Relaxed point defects in Y2ScN3 (P-3m1)

Each is one defect in a periodic cell, named by the atoms that it adds and removes. Nearby atoms may have rearranged, and its site needn't be the most stable one. Unless it was free, the lattice is the bulk crystal's, which may come from another functional.

One interstitial Fe atom (FeN72Sc24Y48, charge +3, atomic moments summing to 4.5 μB), relaxed in r2SCAN:
145
Lattice="5.0595 8.7633 -8.2559 5.0595 8.7633 8.2559 10.119 -5.8422 -8.2559" pbc="T T T"
Y 13.495 1.946 -13.805
Y 15.17 4.872 -13.789
N 11.804 2.915 -12.38
N 13.506 5.831 -12.387
N 16.849 5.851 -12.331
Y 11.8 0.976 -10.961
Y 10.12 3.875 -10.962
Y 11.811 6.804 -10.958
Y 13.488 3.888 -10.947
Y 15.172 6.819 -10.93
N 11.758 -0.955 -9.535
N 10.109 1.939 -9.528
N 13.493 1.924 -9.522
N 8.435 4.833 -9.536
N 11.806 4.85 -9.529
N 15.166 4.865 -9.518
N 6.753 7.731 -9.538
N 10.114 7.73 -9.543
N 13.474 7.799 -9.523
N 16.861 7.801 -9.517
Sc 11.436 -2.708 -8.336
Sc 13.489 0.044 -8.26
Sc 10.064 0.075 -8.264
Sc 8.424 2.917 -8.26
Sc 6.703 5.754 -8.258
Sc 10.162 5.751 -8.267
Sc 8.434 8.334 -8.341
Sc 11.85 8.736 -8.267
Sc 20.198 11.662 -8.261
Sc 11.814 2.913 -8.249
Sc 15.167 2.925 -8.229
Sc 13.503 5.83 -8.245
Sc 16.86 5.844 -8.221
Sc 15.195 8.758 -8.245
Sc 18.542 8.769 -8.23
N 10.074 -1.921 -6.97
N 8.433 0.977 -6.976
N 11.823 0.963 -6.975
N 6.736 3.889 -6.976
N 10.132 3.887 -6.984
N 13.497 3.893 -6.975
N 5.059 6.83 -6.971
N 8.432 6.762 -6.977
N 11.803 6.829 -6.982
N 15.182 6.813 -6.975
N 13.479 9.733 -6.983
N 16.868 9.733 -6.974
N 6.841 9.791 -7.015
N 10.026 9.791 -7.019
Y 6.742 1.944 -5.555
Y 10.125 1.947 -5.554
Y 8.441 4.853 -5.564
Y 11.812 4.868 -5.556
Y 13.484 7.793 -5.572
Y 15.182 10.704 -5.556
Y 8.419 -0.967 -5.544
Y 11.798 -0.97 -5.534
Y 13.493 1.943 -5.548
Y 5.051 4.866 -5.548
Y 15.18 4.868 -5.55
Y 6.746 7.781 -5.539
Y 10.12 7.781 -5.544
Y 16.866 7.788 -5.55
Y 11.812 10.712 -5.544
Y 8.429 10.711 -5.201
N 6.744 0.001 -4.112
N 10.135 -0.007 -4.13
N 5.063 2.923 -4.11
N 8.444 2.922 -4.133
N 11.811 2.923 -4.124
N 3.376 5.835 -4.109
N 13.486 5.846 -4.134
N 6.755 5.858 -4.145
N 10.119 5.859 -4.145
N 8.431 8.75 -4.084
N 5.074 8.769 -4.135
N 11.786 8.774 -4.148
N 15.172 8.765 -4.133
N 10.13 11.692 -4.084
N 13.477 11.676 -4.144
N 15.183 14.595 -4.134
Y 6.791 3.92 -2.757
Y 15.137 6.84 -2.758
Y 13.493 15.527 -2.757
Y 5.071 0.966 -2.691
Y 8.445 0.974 -2.703
Y 11.809 0.979 -2.691
Y 3.373 3.906 -2.689
Y 10.135 3.902 -2.705
Y 13.487 3.898 -2.705
Y 5.062 6.818 -2.7
Y 8.444 6.817 -2.69
Y 11.799 6.82 -2.706
Y 13.484 9.739 -2.706
Y 11.81 12.646 -2.69
Y 6.721 9.725 -2.615
Y 10.14 9.724 -2.622
Y 8.43 12.685 -2.615
N 3.376 1.944 -1.322
N 6.795 1.981 -1.287
N 10.136 1.955 -1.273
N 13.513 1.957 -1.265
N 5.114 4.89 -1.283
N 8.465 4.883 -1.281
N 11.808 4.88 -1.272
N 15.137 4.899 -1.278
N 6.748 7.788 -1.26
N 10.122 7.791 -1.268
N 13.464 7.806 -1.282
N 8.43 10.712 -1.253
N 11.805 10.706 -1.267
N 10.12 13.629 -1.259
Sc 5.431 3.133 -0.085
Sc 8.533 2.927 -0.01
Sc 11.816 2.917 0.007
Sc 6.798 5.923 -0.002
Sc 10.117 5.85 -0.004
Sc 13.398 5.851 -0.008
Sc 8.439 8.777 0.029
Sc 11.807 8.762 0.009
Sc 10.11 11.671 0.028
Fe 3.374 1.947 0.542
N 3.374 3.786 1.241
N 6.794 3.921 1.277
N 10.133 3.886 1.272
N 13.509 3.885 1.281
N 5.049 6.808 1.284
N 8.433 6.827 1.279
N 11.802 6.814 1.28
N 6.742 9.738 1.292
N 10.115 9.739 1.291
N 8.429 12.66 1.292
Y 5.065 4.871 2.717
Y 8.448 4.867 2.691
Y 11.808 4.862 2.702
Y 6.743 7.797 2.708
Y 10.119 7.793 2.701
Y 8.43 10.712 2.725
N 3.375 5.826 4.121
N 6.736 5.826 4.111
N 5.067 8.763 4.147
N 8.433 8.759 4.146
N 6.748 11.682 4.149
Y 5.059 6.81 5.556
Y 6.736 9.73 5.567
